Relaxed surfaces of TlAlF4 (P4/mmm)

Miller indices refer to the conventional cell with roughly a = 3.6 Å, c = 6.3 Å. A slab's termination, or an adsorbate's site, needn't be the most stable one. Unless it was free, the lattice is the bulk crystal's, which may come from another functional.

A (001) slab (6 Al, 24 F and 6 Tl atoms), relaxed in r2SCAN+rVV10:
36
Lattice="5.1347 0 0 0 5.1347 0 0 0 33.1575" pbc="T T F"
Tl 0 0 7.722
F 2.567 0 8.555
F 0 2.567 8.555
Al 2.567 0 10.321
F 1.272 1.272 10.329
F 3.863 1.272 10.329
Al 0 2.567 10.321
F 1.272 3.863 10.329
F 3.863 3.863 10.329
F 2.567 0 12.093
F 0 2.567 12.093
Tl 0 0 13.449
Tl 2.567 2.567 13.456
F 2.567 0 14.809
F 0 2.567 14.809
Al 2.567 0 16.579
F 1.284 1.284 16.579
F 3.851 1.284 16.579
Al 0 2.567 16.579
F 1.284 3.851 16.579
F 3.851 3.851 16.579
F 2.567 0 18.348
F 0 2.567 18.348
Tl 0 0 19.701
Tl 2.567 2.567 19.708
F 2.567 0 21.064
F 0 2.567 21.064
Al 2.567 0 22.836
F 1.295 1.295 22.828
F 3.84 1.295 22.828
Al 0 2.567 22.836
F 1.295 3.84 22.828
F 3.84 3.84 22.828
F 2.567 0 24.602
F 0 2.567 24.602
Tl 2.567 2.567 25.436

A (001) slab (8 Al, 32 F and 8 Tl atoms), relaxed in r2SCAN+rVV10 with the first 18 atoms held:
48
Lattice="5.1347 0 0 0 5.1347 0 0 0 39.41" pbc="T T F"
Al 2.567 0 16.579
F 1.284 1.284 16.579
F 3.851 1.284 16.579
Al 0 2.567 16.579
F 1.284 3.851 16.579
F 3.851 3.851 16.579
F 2.567 0 18.348
F 0 2.567 18.348
Tl 0 0 19.705
Tl 2.567 2.567 19.705
F 2.567 0 21.062
F 0 2.567 21.062
Al 2.567 0 22.831
F 1.284 1.284 22.831
F 3.851 1.284 22.831
Al 0 2.567 22.831
F 1.284 3.851 22.831
F 3.851 3.851 22.831
Tl 0 0 7.722
F 2.567 0 8.555
F 0 2.567 8.555
Al 2.567 0 10.321
F 1.272 1.272 10.329
F 3.863 1.272 10.329
Al 0 2.567 10.321
F 1.272 3.863 10.329
F 3.863 3.863 10.329
F 2.567 0 12.093
F 0 2.567 12.093
Tl 0 0 13.449
Tl 2.567 2.567 13.456
F 2.567 0 14.809
F 0 2.567 14.809
F 2.567 0 24.601
F 0 2.567 24.601
Tl 0 0 25.954
Tl 2.567 2.567 25.961
F 2.567 0 27.317
F 0 2.567 27.317
Al 2.567 0 29.089
F 1.295 1.295 29.081
F 3.84 1.295 29.081
Al 0 2.567 29.089
F 1.295 3.84 29.081
F 3.84 3.84 29.081
F 2.567 0 30.855
F 0 2.567 30.855
Tl 2.567 2.567 31.688

A (001) slab (4 Al, 16 F and 4 Tl atoms), relaxed in r2SCAN+rVV10:
24
Lattice="5.1347 0 0 0 5.1347 0 0 0 26.905" pbc="T T F"
Tl 0 0 7.722
F 2.567 0 8.555
F 0 2.567 8.555
Al 2.567 0 10.322
F 1.272 1.272 10.33
F 3.863 1.272 10.33
Al 0 2.567 10.322
F 1.272 3.863 10.33
F 3.863 3.863 10.33
F 2.567 0 12.094
F 0 2.567 12.094
Tl 0 0 13.453
Tl 2.567 2.567 13.453
F 2.567 0 14.811
F 0 2.567 14.811
Al 2.567 0 16.583
F 1.272 1.272 16.575
F 3.863 1.272 16.575
Al 0 2.567 16.583
F 1.272 3.863 16.575
F 3.863 3.863 16.575
F 2.567 0 18.35
F 0 2.567 18.35
Tl 0 0 19.183

A (001) slab with F2Tl2 beyond the crystal's formula (4 Al, 18 F and 6 Tl atoms), relaxed in r2SCAN+rVV10:
28
Lattice="3.6308 0 0 0 7.2616 0 0 0 29.619" pbc="T T F"
F 3.613 2.123 7.517
Tl 1.797 3.57 8.169
Tl 3.626 7.195 8.619
F 1.808 1.507 9.928
F 1.809 5.772 10.01
F 1.809 3.624 11.357
Al 1.809 1.82 11.689
F 3.624 1.797 11.672
Al 1.809 5.433 11.73
F 3.624 5.443 11.746
F 1.808 0.006 12.046
F 1.808 2.108 13.43
F 1.808 5.153 13.467
Tl 0.024 0.007 14.689
Tl 3.607 3.624 14.93
F 1.823 1.523 16.189
F 1.823 5.739 16.152
F 1.823 3.625 17.573
F 0.007 1.834 17.947
Al 1.822 1.811 17.929
F 0.007 5.45 17.873
Al 1.821 5.459 17.889
F 1.822 0.006 18.262
F 1.822 5.12 19.609
F 1.823 2.124 19.691
Tl 0.005 3.698 21
Tl 1.833 0.061 21.45
F 0.018 1.507 22.102

A (001) slab (3 Al, 12 F and 3 Tl atoms), relaxed in r2SCAN+rVV10 with the first 8 atoms held:
18
Lattice="3.6323 0 0 0 3.6323 0 0 0 31.7931" pbc="T T F"
F 1.816 1.816 12.094
Tl 0 0 13.45
F 1.816 1.816 14.805
F 1.816 0 16.574
F 0 1.816 16.574
Al 1.816 1.816 16.574
F 1.816 1.816 18.343
Tl 0 0 19.699
Tl 0 0 7.3
F 1.816 1.816 8.548
F 1.816 0 10.292
F 0 1.816 10.292
Al 1.816 1.816 10.352
F 1.816 1.816 20.828
F 1.816 0 22.518
F 0 1.816 22.518
Al 1.816 1.816 22.684
F 1.816 1.816 24.385
